Relaxed point defects in Tb6Pt4Sn3 (I4/mcm)

Each is one defect in a periodic cell, named by the atoms that it adds and removes. Nearby atoms may have rearranged, and its site needn't be the most stable one. Unless it was free, the lattice is the bulk crystal's, which may come from another functional.

One interstitial H atom (HPt8Sn6Tb12, net moment 1 μB), relaxed in r2SCAN with the lattice free:
27
Lattice="-7.7146 0 0 3.8573 3.8573 10.4995 15.4291 15.4292 20.9989" pbc="T T T"
Pt -2.869 1.005 1.842
Tb -1.292 2.582 3.63
Tb 1.268 2.582 6.832
Sn 3.845 3.862 8.65
Pt 0.987 4.862 8.627
Tb -1.325 5.175 10.468
Tb 2.532 6.406 10.492
Pt 4.845 6.72 12.334
Sn 7.703 7.719 12.311
Pt 2.846 8.719 12.334
Tb 5.125 8.999 14.129
Tb 9.005 10.275 14.063
H 3.845 7.719 15.73
Sn 7.703 7.719 15.73
Tb 2.566 8.999 17.331
Tb 6.401 10.275 17.397
Pt 8.702 10.577 19.119
Sn 11.56 11.577 19.149
Pt 6.703 12.577 19.119
Tb 9.016 12.89 20.992
Tb 12.873 14.121 20.968
Pt 10.56 14.434 22.841
Sn 15.417 15.434 22.811
Tb 10.258 16.736 24.562
Sn 15.417 15.434 26.23
Tb 12.862 16.736 27.897
Pt 14.418 18.292 29.626
